Relaxed structures from a DFT study of the 180° domain wall on (10-10) in wurtzite Ga0.833B0.167N

They can include metastable forms and reference structures, such as a clean host or a free molecule. Learned potentials proposed many of the starting structures, and made any amorphous part.

The alloy with the wall at one place (B18Ga90N108), relaxed in r2SCAN+rVV10:
216
Lattice="10.0192 0 -0.0095 0 9.2401 0.0088 0.177 1.5225 24.1312" pbc="T T T"
N 7.656 2.009 0.817
Ga 9.647 2.225 0.902
Ga 4.731 2.26 0.896
Ga 4.693 5.23 0.901
N 2.806 8.427 0.884
Ga 4.772 8.411 0.881
N 2.733 2.403 1.034
Ga 9.794 5.278 0.961
Ga 9.655 8.431 0.979
N 2.702 5.103 1.06
N 7.829 5.297 1.066
N 7.672 8.606 1.107
N 5.522 0.712 1.731
B 7.119 0.728 1.652
N 0.303 0.723 1.821
Ga 2.191 0.717 1.842
N 0.53 3.722 1.801
B 2.188 3.735 1.791
Ga 7.211 3.651 1.754
N 5.35 3.755 1.807
N 5.266 6.821 1.79
N 0.291 6.875 1.829
Ga 2.204 6.859 1.827
Ga 7.187 6.894 1.929
N 2.725 3.734 3.341
N 7.685 0.91 3.404
Ga 4.745 0.655 3.547
Ga 9.677 0.707 3.605
N 7.766 3.495 3.643
Ga 4.67 3.735 3.561
Ga 9.742 3.701 3.59
Ga 4.652 6.881 3.641
N 2.792 0.479 3.683
Ga 9.774 6.883 3.662
N 2.718 7.057 3.708
N 7.846 6.865 3.76
B 7.089 2.193 3.98
N 5.609 2.2 4.359
Ga 2.206 5.312 4.447
Ga 2.219 2.172 4.458
N 0.279 5.279 4.539
N 5.298 5.281 4.465
N 0.546 8.418 4.532
B 2.237 8.395 4.486
N 5.367 8.408 4.505
Ga 7.239 8.56 4.537
N 0.306 2.198 4.566
Ga 7.218 5.164 4.58
N 2.79 8.379 6.012
N 3.091 2.255 6.164
Ga 5.072 2.185 6.269
Ga 9.55 2.212 6.326
N 2.875 5.292 6.255
Ga 4.814 5.274 6.314
Ga 4.764 8.446 6.312
Ga 9.779 8.453 6.332
N 7.779 5.036 6.431
Ga 9.695 5.266 6.367
N 7.819 8.7 6.383
N 7.653 2.2 6.627
Ga 2.373 0.716 7.071
Ga 2.288 3.703 7.135
Ga 2.176 6.876 7.11
N 5.426 6.869 7.148
N 0.471 0.751 7.181
B 7.221 3.628 7.248
N 0.393 3.712 7.16
N 5.63 3.756 7.187
Ga 7.345 6.893 7.177
B 7.236 0.802 7.29
N 5.527 0.671 7.412
N 0.222 6.855 7.393
N 7.837 0.68 8.741
N 7.773 3.719 8.778
N 3.164 0.668 8.861
B 4.826 0.679 8.932
Ga 9.749 0.657 8.897
Ga 4.81 3.7 8.922
Ga 9.72 3.784 8.903
N 2.876 6.885 8.904
Ga 4.768 6.918 8.926
B 9.751 6.872 8.939
N 2.886 3.741 8.966
N 8.121 6.901 8.97
N 5.275 1.995 9.738
Ga 7.31 5.318 9.72
N 0.255 5.497 9.703
N 0.296 8.204 9.7
N 5.318 8.59 9.727
Ga 7.21 2.142 9.784
Ga 2.191 5.337 9.767
N 5.393 5.328 9.802
Ga 2.263 8.439 9.807
Ga 7.263 8.453 9.803
Ga 2.318 2.142 9.86
N 0.361 2.231 9.877
N 7.879 5.269 11.545
Ga 4.747 2.112 11.621
N 2.827 5.293 11.602
Ga 4.756 5.299 11.602
Ga 9.784 5.297 11.589
Ga 9.763 8.416 11.552
Ga 4.77 8.476 11.608
N 7.823 1.976 11.711
Ga 9.766 2.168 11.698
N 2.829 8.621 11.708
N 7.827 8.609 11.712
N 2.813 2 11.779
Ga 7.308 3.699 12.436
N 0.324 6.866 12.449
Ga 7.334 6.871 12.441
N 0.641 9.881 12.378
Ga 2.218 3.712 12.529
N 5.35 3.716 12.46
Ga 2.285 6.924 12.468
N 5.371 6.872 12.48
B 2.235 9.906 12.456
N 5.654 9.915 12.457
B 7.242 9.902 12.461
N 0.258 3.75 12.684
N 2.462 9.906 14.121
N 7.505 9.896 14.128
B 0.439 3.761 14.319
Ga 0.383 6.784 14.337
Ga 0.498 9.954 14.28
Ga 5.49 3.816 14.38
N 7.452 3.98 14.385
N 7.542 6.565 14.38
N 2.332 6.842 14.371
Ga 5.509 6.762 14.403
Ga 5.54 9.934 14.359
N 2.055 3.83 14.452
B 8.162 5.228 14.797
N 9.962 2.428 15.008
N 9.7 5.088 14.999
Ga 2.93 2.241 15.118
Ga 8.047 2.28 15.096
N 4.86 2.259 15.227
Ga 7.987 8.284 15.225
Ga 2.99 8.382 15.223
N 4.928 8.364 15.233
N 9.894 8.406 15.197
Ga 2.883 5.326 15.326
N 4.79 5.271 15.314
N 7.387 2.222 16.919
Ga 0.453 2.28 16.905
Ga 0.308 5.327 16.94
N 2.377 2.234 16.964
Ga 0.45 8.325 17.032
Ga 5.467 2.282 17.072
Ga 5.494 5.356 17.128
N 7.391 5.544 17.14
N 2.394 8.196 17.147
N 7.389 8.172 17.108
Ga 5.445 8.302 17.087
N 2.306 5.5 17.175
N 9.547 6.836 17.82
N 9.895 9.951 17.833
N 9.814 3.767 17.87
Ga 7.871 3.856 17.891
B 2.917 6.836 17.912
N 4.523 6.823 17.926
B 7.928 6.804 17.851
Ga 2.957 9.918 17.936
N 4.863 9.924 17.881
Ga 7.959 9.881 17.893
Ga 2.98 3.801 17.964
N 4.911 3.811 18.187
N 2.378 6.818 19.434
N 7.372 6.844 19.45
Ga 0.402 6.809 19.558
Ga 5.433 6.762 19.647
N 7.012 3.722 19.683
Ga 0.473 3.752 19.662
B 5.405 3.765 19.741
Ga 0.509 10.002 19.664
Ga 5.388 10.016 19.705
N 7.308 9.96 19.711
N 2.396 3.581 19.789
N 2.459 10.18 19.812
B 2.985 2.321 20.519
N 9.777 2.25 20.534
N 4.682 2.446 20.462
Ga 3.056 5.256 20.518
N 9.735 5.292 20.486
Ga 2.942 8.392 20.49
N 4.846 8.362 20.524
Ga 7.973 8.357 20.498
N 9.908 8.396 20.492
Ga 7.89 2.295 20.596
Ga 7.787 5.263 20.551
N 5.011 5.113 20.673
N 2.414 2.287 22.102
Ga 0.438 2.275 22.307
Ga 5.453 2.373 22.261
Ga 0.338 5.292 22.283
N 2.237 5.307 22.259
N 2.366 8.339 22.337
Ga 5.474 8.289 22.307
Ga 0.441 8.385 22.338
B 5.519 5.188 22.4
N 7.38 8.369 22.365
N 7.377 2.443 22.476
N 7.179 5.084 22.501
N 9.553 3.788 23.127
N 4.885 3.974 23.109
N 4.952 6.573 23.061
Ga 2.982 9.97 23.083
N 4.941 9.955 23.096
B 7.928 3.696 23.207
Ga 2.947 3.824 23.161
Ga 2.94 6.754 23.217
N 9.839 6.835 23.19
N 9.869 9.957 23.208
Ga 7.889 6.748 23.257
Ga 7.894 10.01 23.258

The alloy with the wall at one place (B18Ga90N108), relaxed in r2SCAN+rVV10:
216
Lattice="10.0192 0 0 0 9.2401 0 -0.1607 1.5846 24.0669" pbc="T T T"
N 2.601 5.326 0.723
N 7.654 5.305 0.728
Ga 9.606 5.369 0.877
N 2.79 2.218 0.973
Ga 4.764 2.192 0.971
Ga 9.627 2.157 0.974
Ga 4.576 5.345 0.95
N 2.847 8.45 0.978
Ga 4.777 8.435 0.954
B 9.577 8.483 0.984
N 7.655 2.036 1.072
N 7.891 8.643 1.158
N 0.093 7.101 1.62
N 0.192 0.49 1.686
Ga 2.045 6.904 1.68
Ga 7.185 6.906 1.737
Ga 2.102 0.693 1.846
Ga 7.13 3.739 1.81
N 0.195 3.791 1.778
Ga 2.125 3.777 1.804
N 5.218 3.803 1.845
N 5.279 6.866 1.849
N 5.569 0.671 1.87
B 7.187 0.761 1.876
Ga 9.612 0.711 3.521
N 7.638 0.889 3.499
N 2.7 6.833 3.512
Ga 9.626 6.912 3.499
Ga 9.645 3.71 3.603
N 7.705 6.848 3.584
Ga 4.692 0.722 3.663
N 2.731 0.896 3.701
N 2.683 3.584 3.723
N 7.694 3.56 3.708
Ga 4.628 3.704 3.67
Ga 4.618 6.892 3.66
N 0.521 2.196 4.378
B 2.151 2.217 4.433
B 7.113 2.216 4.401
N 0.204 5.333 4.392
N 0.28 8.423 4.41
N 5.533 2.216 4.498
Ga 2.116 5.302 4.51
N 5.203 5.306 4.519
Ga 7.121 5.261 4.494
Ga 2.206 8.412 4.526
Ga 7.063 8.471 4.454
N 5.109 8.423 4.795
N 2.713 2.208 5.963
N 7.684 2.162 5.965
Ga 9.64 2.207 6.103
Ga 4.653 2.114 6.244
Ga 9.696 5.367 6.234
N 7.815 8.408 6.209
Ga 9.697 8.389 6.195
Ga 4.57 5.412 6.321
N 7.779 5.357 6.31
N 2.656 5.532 6.396
N 2.901 8.177 6.384
B 4.575 8.326 6.401
Ga 2.195 0.639 7.033
N 0.231 0.71 7.041
N 0.206 3.747 7.038
Ga 7.16 3.718 7.03
Ga 2.165 3.753 7.026
N 0.528 6.899 7.001
N 5.192 7.062 7.05
Ga 7.067 0.639 7.112
N 5.18 3.755 7.076
B 2.145 6.873 7.105
Ga 7.144 6.936 7.13
N 5.092 9.707 7.256
N 2.268 6.885 8.761
Ga 0.173 0.659 8.932
N 2.105 0.666 8.943
Ga 0.264 3.723 8.942
Ga 0.283 6.905 8.902
N 2.251 3.677 8.962
Ga 5.285 3.668 8.967
N 7.235 3.733 8.988
Ga 5.278 6.957 8.963
B 5.359 9.791 9.005
N 7.249 7.039 9.08
N 7.031 9.684 9.116
N 4.811 1.927 9.671
Ga 2.803 5.32 9.732
N 4.738 8.591 9.743
Ga 2.872 2.106 9.843
N 4.733 5.314 9.791
N 9.707 5.325 9.757
B 7.752 8.3 9.848
Ga 2.829 8.425 9.8
N 9.383 8.379 9.783
Ga 7.726 2.103 9.882
N 9.641 2.204 9.851
Ga 7.805 5.374 9.857
N 2.14 5.339 11.547
N 7.295 8.181 11.488
Ga 5.216 2.123 11.597
Ga 0.353 2.178 11.62
Ga 0.22 5.335 11.591
Ga 5.367 5.347 11.608
Ga 0.206 8.392 11.57
Ga 5.33 8.408 11.567
N 2.3 2.021 11.745
N 7.127 2.164 11.712
N 2.19 8.556 11.693
N 7.298 5.499 11.764
N 4.695 3.766 12.437
N 4.653 6.874 12.448
B 7.824 6.875 12.435
N 9.726 3.744 12.509
Ga 2.784 3.788 12.514
Ga 2.76 6.876 12.523
N 9.448 6.859 12.469
Ga 7.767 9.775 12.531
B 2.774 9.904 12.5
N 4.427 9.869 12.521
N 9.639 9.926 12.488
Ga 7.793 3.764 12.562
N 7.294 7.014 14.023
N 2.222 9.914 14.028
Ga 5.311 6.873 14.237
Ga 0.272 9.899 14.248
Ga 0.338 3.8 14.313
Ga 5.204 3.801 14.3
Ga 0.196 6.83 14.263
Ga 5.242 9.847 14.296
N 7.129 3.718 14.38
N 2.273 3.993 14.393
N 2.16 6.647 14.356
N 7.199 9.655 14.402
B 7.787 8.294 15.047
Ga 2.78 2.242 15.122
B 2.756 5.351 15.147
Ga 7.746 5.394 15.067
Ga 2.718 8.345 15.122
N 9.414 8.385 15.084
Ga 7.79 2.087 15.249
N 4.701 2.203 15.187
N 9.709 2.228 15.202
N 9.623 5.289 15.197
N 4.433 5.368 15.169
N 4.611 8.329 15.231
N 7.308 8.007 16.535
N 2.218 5.384 16.684
N 2.123 2.234 16.934
N 1.927 8.448 16.88
Ga -0.054 8.476 16.914
Ga 5.311 2.228 16.998
Ga 0.22 2.299 17.037
Ga 0.276 5.371 16.962
Ga 5.226 5.428 16.977
N 7.206 5.495 16.952
Ga 5.462 8.317 16.962
N 7.277 2.133 17.157
B 7.839 6.843 17.292
N 9.307 6.874 17.75
N 4.628 3.815 17.807
Ga 2.697 3.852 17.786
Ga 2.767 6.927 17.764
Ga 2.748 9.902 17.81
N 4.668 9.877 17.775
Ga 7.827 3.931 17.919
N 9.347 10.048 17.902
N 9.759 3.862 18.095
N 4.688 6.916 18.075
B 7.891 10.361 18.089
N 7.231 10.046 19.401
N 1.986 6.916 19.501
B 0.233 3.873 19.634
N 1.879 3.894 19.603
Ga 5.194 3.919 19.614
Ga 0.079 6.874 19.553
B 5.253 6.918 19.608
N 6.823 6.932 19.593
N 2.099 9.935 19.624
Ga 5.261 9.934 19.56
Ga 0.186 10.022 19.646
N 7.081 3.89 19.659
N 4.571 2.289 20.428
N 9.735 2.511 20.416
N 9.657 5.185 20.386
N 4.629 5.594 20.389
N 4.701 8.257 20.387
Ga 2.641 2.324 20.457
Ga 7.814 2.367 20.479
Ga 2.675 5.451 20.498
Ga 7.678 5.482 20.504
Ga 2.741 8.352 20.523
Ga 7.647 8.391 20.461
N 9.57 8.46 20.549
Ga 5.206 2.281 22.228
N 7.125 2.252 22.249
Ga 0.172 2.308 22.346
N 2.084 2.297 22.29
Ga 0.177 5.402 22.257
Ga 5.195 5.489 22.261
Ga 5.225 8.34 22.273
N 2.117 5.606 22.391
N 7.126 5.603 22.427
N 2.116 8.223 22.407
Ga 0.166 8.429 22.401
N 7.146 8.256 22.453
N 9.313 6.886 23.044
Ga 2.682 3.912 23.142
N 4.652 3.862 23.104
B 2.695 6.908 23.141
N 4.289 6.916 23.116
B 7.719 6.902 23.13
Ga 2.69 9.932 23.141
N 4.649 9.95 23.095
Ga 7.599 3.872 23.188
N 9.562 3.873 23.16
Ga 7.672 9.958 23.268
N 9.624 10.005 23.402

The alloy with the wall at one place (B18Ga90N108), relaxed in r2SCAN+rVV10:
216
Lattice="10.0192 0 0 0 9.2401 0 -0.1607 1.5846 24.0669" pbc="T T T"
N 2.595 5.33 0.722
N 7.651 5.308 0.735
Ga 4.571 5.349 0.945
Ga 9.601 5.372 0.889
Ga 4.773 8.441 0.949
N 2.785 2.223 0.972
Ga 4.761 2.195 0.963
Ga 9.622 2.161 0.986
N 2.842 8.456 0.979
B 9.571 8.487 0.996
N 7.652 2.04 1.077
N 7.887 8.648 1.164
N 0.087 7.107 1.634
N 0.186 0.493 1.704
Ga 2.039 6.909 1.678
Ga 7.181 6.909 1.74
Ga 2.098 0.699 1.847
Ga 7.129 3.741 1.817
N 0.189 3.794 1.797
Ga 2.119 3.78 1.805
N 5.216 3.806 1.834
N 5.275 6.871 1.841
N 5.565 0.676 1.865
B 7.184 0.764 1.879
Ga 9.604 0.71 3.539
N 7.633 0.891 3.503
N 2.691 6.837 3.508
Ga 9.616 6.919 3.514
Ga 4.686 0.728 3.649
Ga 9.638 3.71 3.624
N 7.697 6.849 3.587
Ga 4.609 6.896 3.644
N 2.723 0.901 3.704
N 2.673 3.585 3.723
N 7.691 3.56 3.716
Ga 4.619 3.705 3.652
N 0.511 2.193 4.404
B 2.141 2.218 4.448
B 7.116 2.216 4.409
N 0.192 5.34 4.409
N 0.267 8.424 4.448
N 5.531 2.221 4.486
Ga 2.105 5.304 4.508
N 5.2 5.307 4.494
Ga 7.122 5.262 4.506
Ga 2.192 8.418 4.522
Ga 7.072 8.475 4.463
N 5.103 8.431 4.776
N 2.688 2.219 5.973
N 7.68 2.153 5.984
Ga 9.654 2.18 6.139
Ga 4.632 2.138 6.204
Ga 9.689 5.382 6.248
N 7.815 8.411 6.216
Ga 9.722 8.387 6.248
Ga 4.551 5.396 6.277
N 7.758 5.364 6.324
B 4.544 8.322 6.327
N 2.63 5.519 6.384
N 2.883 8.18 6.352
N 5.162 7.071 6.999
Ga 2.249 0.636 7.098
Ga 7.015 0.629 7.129
Ga 7.12 3.717 7.059
N 0.184 3.751 7.077
Ga 2.101 3.755 7.062
N 5.193 3.757 7.075
N 0.517 6.884 7.131
B 2.168 6.86 7.146
Ga 7.064 6.945 7.137
N 5.052 0.493 7.236
N 0.304 0.703 7.152
N 2.661 6.862 8.68
Ga 4.595 6.963 8.818
N 3.025 0.645 8.891
B 4.641 0.615 8.864
Ga 9.57 0.641 8.906
N 2.689 3.701 8.897
Ga 4.604 3.679 8.875
N 7.665 3.712 8.932
Ga 9.594 3.734 8.886
Ga 9.615 6.906 8.869
N 7.62 7.086 8.993
N 7.641 9.692 9.021
N 5.119 1.962 9.646
Ga 2.059 5.326 9.69
N 5.196 5.328 9.671
B 7.05 8.39 9.737
N 5.34 8.563 9.665
Ga 2.149 2.117 9.82
Ga 7.039 2.099 9.826
N 0.229 2.19 9.767
N 0.124 5.32 9.789
Ga 7.1 5.394 9.809
N 0.269 8.39 9.801
Ga 2.161 8.406 9.782
N 7.569 8.201 11.417
Ga 4.641 5.345 11.497
N 2.734 5.361 11.496
Ga 4.646 8.458 11.516
Ga 4.528 2.114 11.556
N 7.749 2.192 11.628
Ga 9.67 2.219 11.581
Ga 9.539 5.363 11.624
Ga 9.543 8.36 11.551
N 2.6 2.011 11.733
N 7.602 5.528 11.71
N 2.689 8.582 11.693
N 5.422 6.882 12.306
B 7.026 6.911 12.32
N 5.132 3.737 12.366
N 0.387 9.892 12.351
B 2.032 9.914 12.428
N 0.203 3.797 12.455
Ga 2.171 3.792 12.456
Ga 7.092 3.79 12.461
N 0.215 6.88 12.468
Ga 2.14 6.891 12.469
Ga 7.169 9.791 12.467
N 5.267 9.927 12.493
N 7.274 7.041 14.035
N 2.2 9.922 14.052
Ga 5.292 6.88 14.24
Ga 5.128 3.808 14.314
Ga 0.233 9.906 14.256
N 7.099 3.731 14.394
Ga 0.308 3.816 14.354
N 2.289 4.008 14.41
N 2.218 6.647 14.405
Ga 0.233 6.838 14.359
N 7.272 9.677 14.441
Ga 5.292 9.871 14.38
Ga 7.729 5.413 15.028
B 7.803 8.316 15.045
Ga 2.759 2.248 15.104
Ga 2.726 8.364 15.108
N 9.418 8.394 15.087
Ga 7.79 2.123 15.245
N 4.677 2.212 15.205
N 9.697 2.241 15.198
N 9.603 5.298 15.218
B 2.777 5.367 15.151
N 4.431 5.385 15.167
N 4.614 8.341 15.222
N 7.317 8.02 16.542
N 2.219 5.389 16.699
N 2.118 2.241 16.932
N 7.211 5.505 16.945
Ga -0.046 8.491 16.924
N 1.933 8.457 16.879
Ga 5.31 2.244 17.01
Ga 0.22 2.305 17.041
Ga 0.279 5.373 16.982
Ga 5.238 5.438 16.98
Ga 5.471 8.318 16.968
N 7.274 2.148 17.16
B 7.847 6.849 17.279
N 9.311 6.884 17.75
N 4.626 3.83 17.809
Ga 2.695 3.856 17.787
Ga 2.766 6.936 17.766
Ga 2.747 9.911 17.808
N 4.669 9.882 17.771
Ga 7.823 3.944 17.918
N 9.345 10.059 17.905
N 9.755 3.866 18.102
N 4.688 6.924 18.076
B 7.887 10.371 18.088
N 7.229 10.054 19.402
N 1.983 6.925 19.504
B 0.231 3.878 19.641
N 1.876 3.9 19.608
Ga 5.192 3.929 19.616
Ga 0.077 6.883 19.558
B 5.252 6.926 19.615
N 6.817 6.939 19.61
N 2.097 9.943 19.624
Ga 5.258 9.939 19.559
N 7.079 3.899 19.661
Ga 0.184 10.03 19.651
N 4.569 2.296 20.424
N 9.732 2.518 20.423
N 9.654 5.193 20.392
N 4.624 5.602 20.392
N 4.697 8.265 20.388
Ga 2.638 2.33 20.459
Ga 7.809 2.375 20.48
Ga 2.67 5.458 20.499
Ga 7.675 5.488 20.51
Ga 2.737 8.36 20.524
Ga 7.643 8.4 20.465
N 9.566 8.468 20.555
Ga 5.204 2.287 22.225
N 2.08 2.302 22.291
N 7.123 2.259 22.253
Ga 0.173 5.409 22.264
Ga 5.193 5.495 22.261
Ga 5.223 8.346 22.273
Ga 0.168 2.314 22.352
N 2.112 5.612 22.391
N 7.124 5.608 22.435
N 2.111 8.229 22.409
Ga 0.161 8.435 22.408
N 7.143 8.262 22.461
Ga 2.677 3.917 23.141
N 4.647 3.867 23.099
B 2.69 6.913 23.14
N 4.284 6.922 23.114
B 7.716 6.907 23.138
N 9.311 6.891 23.055
Ga 2.685 9.938 23.141
N 4.644 9.957 23.091
Ga 7.598 3.877 23.194
N 9.561 3.879 23.171
Ga 7.67 9.964 23.273
N 9.622 10.011 23.412

The alloy with the wall at one place (B18Ga90N108), relaxed in r2SCAN+rVV10:
216
Lattice="10.0192 0 0 0 9.2401 0 -0.1607 1.5846 24.0669" pbc="T T T"
N 2.601 5.333 0.724
N 7.657 5.31 0.739
Ga 4.575 5.353 0.95
Ga 9.607 5.375 0.892
N 2.791 2.226 0.975
Ga 4.767 2.198 0.968
Ga 9.628 2.164 0.989
Ga 4.777 8.444 0.954
N 2.846 8.459 0.979
B 9.577 8.49 0.999
N 7.657 2.042 1.081
N 7.892 8.651 1.166
N 0.09 7.111 1.637
N 0.189 0.495 1.706
Ga 2.042 6.913 1.678
Ga 7.183 6.912 1.74
Ga 2.1 0.702 1.848
Ga 7.131 3.744 1.819
N 0.192 3.798 1.799
Ga 2.122 3.783 1.807
N 5.218 3.809 1.838
N 5.277 6.875 1.845
N 5.567 0.679 1.87
B 7.187 0.768 1.884
Ga 9.6 0.713 3.538
N 7.63 0.894 3.505
N 2.686 6.841 3.509
Ga 9.612 6.922 3.514
Ga 9.633 3.714 3.624
Ga 4.604 6.9 3.646
N 7.694 6.853 3.587
Ga 4.681 0.731 3.652
N 2.718 0.905 3.706
N 2.669 3.589 3.725
N 7.686 3.563 3.719
Ga 4.615 3.709 3.653
N 0.504 2.196 4.403
B 2.134 2.222 4.449
B 7.109 2.22 4.413
N 0.184 5.344 4.411
N 0.26 8.428 4.447
N 5.523 2.225 4.489
Ga 2.097 5.308 4.508
N 5.192 5.311 4.495
Ga 7.114 5.266 4.505
Ga 2.185 8.422 4.523
Ga 7.064 8.477 4.463
N 5.094 8.434 4.779
N 2.675 2.223 5.974
N 7.666 2.155 5.984
Ga 9.639 2.183 6.133
Ga 4.618 2.143 6.205
Ga 9.675 5.385 6.249
N 7.801 8.414 6.216
Ga 9.708 8.39 6.244
Ga 4.536 5.401 6.274
N 7.744 5.368 6.324
B 4.529 8.326 6.331
N 2.614 5.523 6.385
N 2.869 8.184 6.354
N 5.145 7.073 7.002
Ga 2.234 0.64 7.098
Ga 6.996 0.629 7.129
N 0.289 0.707 7.146
Ga 7.103 3.722 7.056
N 0.167 3.75 7.075
Ga 2.083 3.759 7.061
N 5.176 3.765 7.076
N 0.5 6.891 7.129
B 2.15 6.864 7.148
Ga 7.048 6.948 7.138
N 5.032 0.496 7.237
N 2.637 6.866 8.681
Ga 4.57 6.964 8.819
N 3.002 0.65 8.893
B 4.615 0.619 8.864
Ga 9.542 0.646 8.891
N 2.663 3.703 8.896
Ga 4.577 3.688 8.871
N 7.64 3.72 8.929
Ga 9.568 3.731 8.88
Ga 9.591 6.915 8.863
N 7.598 7.084 8.993
N 7.617 9.693 9.015
N 5.097 1.973 9.636
Ga 2.041 5.329 9.697
N 5.156 5.332 9.695
N 5.313 8.562 9.664
Ga 2.12 2.121 9.822
Ga 7.019 2.102 9.818
N 0.199 2.184 9.769
N 0.103 5.323 9.762
Ga 7.063 5.398 9.81
N 0.245 8.405 9.798
Ga 2.139 8.41 9.785
B 7.032 8.388 9.752
N 7.524 8.215 11.4
Ga 4.495 2.146 11.528
N 2.684 5.361 11.512
Ga 4.605 5.351 11.528
Ga 4.619 8.438 11.504
Ga 9.525 8.395 11.541
N 7.707 2.187 11.619
Ga 9.645 2.192 11.582
Ga 9.49 5.36 11.568
N 2.562 2.031 11.732
N 7.547 5.524 11.707
N 2.65 8.571 11.692
N 5.101 3.741 12.434
N 0.142 3.803 12.433
N 0.157 6.874 12.444
N 5.379 6.885 12.398
B 6.991 6.899 12.359
Ga 2.054 3.802 12.482
Ga 7.029 3.78 12.481
Ga 2.048 6.891 12.494
Ga 7.067 9.798 12.454
N 0.392 9.9 12.466
B 2.059 9.916 12.464
N 5.203 9.94 12.466
N 7.518 7.033 13.954
N 2.602 9.921 14.008
Ga 4.591 6.856 14.222
Ga 9.474 6.87 14.198
Ga 4.561 9.909 14.241
Ga 9.55 9.892 14.219
N 7.693 3.74 14.293
Ga 4.497 3.814 14.308
Ga 9.604 3.809 14.254
N 2.633 6.663 14.342
N 7.616 9.654 14.313
N 2.561 4.012 14.367
B 7.032 8.263 14.943
Ga 2.039 2.255 15.039
Ga 7.077 5.409 14.968
N 5.389 8.382 15.047
N 0.081 2.225 15.148
N 5.176 2.239 15.141
N 0.342 5.358 15.057
B 2.013 5.362 15.084
N 0.118 8.368 15.088
Ga 2.025 8.358 15.052
Ga 7.151 2.092 15.159
N 5.191 5.342 15.156
N 7.409 8.005 16.476
N 2.223 5.405 16.701
N 7.354 5.484 16.926
N 2.154 2.248 16.967
Ga 5.278 2.258 17.041
Ga 0.29 5.381 16.984
Ga 5.55 8.334 16.994
Ga -0.02 8.496 16.957
N 2.021 8.457 16.962
Ga 0.209 2.306 17.062
Ga 5.337 5.438 17.063
N 7.287 2.145 17.161
B 7.952 6.83 17.174
N 9.357 6.887 17.748
N 4.638 3.848 17.829
Ga 2.708 3.876 17.769
Ga 2.824 6.93 17.754
Ga 2.793 9.924 17.818
N 4.706 9.876 17.772
Ga 7.864 3.918 17.91
N 9.357 10.057 17.909
N 9.779 3.868 18.102
N 4.747 6.933 18.076
B 7.903 10.378 18.085
N 7.251 10.053 19.404
N 2.024 6.918 19.5
B 0.26 3.883 19.645
N 1.899 3.906 19.607
Ga 5.213 3.929 19.639
Ga 0.118 6.878 19.562
B 5.288 6.934 19.648
N 2.123 9.949 19.634
Ga 5.284 9.94 19.57
N 7.101 3.901 19.652
N 6.83 6.94 19.665
Ga 0.213 10.032 19.654
N 4.589 2.294 20.43
N 9.753 2.521 20.423
N 9.678 5.194 20.395
N 4.645 5.604 20.402
N 4.715 8.271 20.397
Ga 2.656 2.338 20.461
Ga 7.83 2.378 20.481
Ga 2.692 5.458 20.505
Ga 7.7 5.485 20.515
Ga 2.756 8.361 20.523
Ga 7.671 8.402 20.477
N 9.594 8.465 20.553
Ga 5.219 2.288 22.234
N 2.095 2.307 22.293
N 7.138 2.261 22.252
Ga 0.189 5.41 22.27
Ga 5.211 5.499 22.272
Ga 5.24 8.349 22.282
Ga 0.184 2.316 22.356
N 2.127 5.615 22.396
N 7.14 5.606 22.444
N 2.127 8.23 22.41
Ga 0.178 8.436 22.412
N 7.16 8.267 22.471
Ga 2.689 3.921 23.145
N 4.659 3.869 23.104
B 2.702 6.916 23.142
N 4.297 6.926 23.119
B 7.729 6.909 23.143
N 9.324 6.894 23.058
Ga 2.697 9.94 23.14
N 4.657 9.96 23.098
Ga 7.61 3.878 23.199
N 9.574 3.88 23.175
Ga 7.682 9.968 23.277
N 9.635 10.014 23.414
